Relaxed structures: Fd-3m Si(110) on P42/mnm SnO2(110)

3 cells of Si(110) on 3 of SnO2(110), with [1-1-2] along [1-10]; the film is strained by +2.2% and +1.0% in the plane and −0.7% along its normal. The learned potential PET-MAD placed the film on the substrate, for up to three pairs of terminations. DFT then relaxed up to 6 Å on each side of the interface, with the rest of the substrate held and the rest of the film rigid, and the same atoms of each slab alone.

The strained slab of Fd-3m Si(110) alone (H6Si72), relaxed in r2SCAN+rVV10:
78
Lattice="0 6.7203 0 -9.6145 0 0 0 0 35.84" pbc="T T F"
Si -6.788 0.652 6.777
Si -0.379 2.892 6.777
Si -3.583 5.132 6.777
Si -9.027 0.871 7.434
Si -2.618 3.111 7.433
Si -5.822 5.351 7.434
Si -3.673 1.621 8.821
Si -6.033 1.667 8.777
Si -9.237 3.907 8.776
Si -6.878 3.862 8.822
Si -2.828 6.147 8.777
Si -0.468 6.102 8.821
Si -9.214 0.581 10.706
Si -6.827 0.569 10.703
Si -2.803 2.82 10.706
Si -0.416 2.809 10.703
Si -3.621 5.048 10.703
Si -6.008 5.061 10.707
Si -6.013 1.69 12.616
Si -3.626 1.681 12.616
Si -9.218 3.93 12.616
Si -6.83 3.921 12.616
Si -2.808 6.17 12.616
Si -0.421 6.162 12.616
Si -9.218 0.57 14.524
Si -6.83 0.561 14.524
Si -2.808 2.81 14.524
Si -0.421 2.801 14.524
Si -3.626 5.042 14.524
Si -6.013 5.05 14.524
Si -6.013 1.69 16.431
Si -3.626 1.681 16.431
Si -9.218 3.93 16.431
Si -6.83 3.921 16.431
Si -2.808 6.17 16.431
Si -0.421 6.162 16.431
Si -9.218 0.57 18.338
Si -6.83 0.561 18.339
Si -2.808 2.81 18.338
Si -0.421 2.801 18.339
Si -3.626 5.042 18.339
Si -6.013 5.05 18.338
Si -6.013 1.69 20.246
Si -3.626 1.681 20.246
Si -9.218 3.93 20.246
Si -6.83 3.921 20.246
Si -2.808 6.17 20.246
Si -0.421 6.162 20.246
Si -9.218 0.57 22.153
Si -6.83 0.561 22.154
Si -2.808 2.81 22.153
Si -0.421 2.801 22.154
Si -3.626 5.042 22.154
Si -6.013 5.05 22.153
Si -6.016 1.695 24.054
Si -3.628 1.681 24.054
Si -9.22 3.935 24.054
Si -6.833 3.921 24.054
Si -2.811 6.175 24.054
Si -0.423 6.161 24.054
Si -9.216 0.578 25.952
Si -6.835 0.559 25.952
Si -2.806 2.818 25.952
Si -0.425 2.8 25.952
Si -3.63 5.04 25.952
Si -6.011 5.059 25.952
Si -6 1.709 27.825
Si -3.638 1.671 27.825
Si -9.205 3.949 27.825
Si -6.843 3.911 27.825
Si -2.795 6.189 27.825
Si -0.434 6.151 27.825
H -9.574 0.118 29.065
H -6.475 1.024 29.067
H -3.164 2.358 29.065
H -0.065 3.264 29.067
H -6.369 4.598 29.065
H -3.27 5.504 29.067
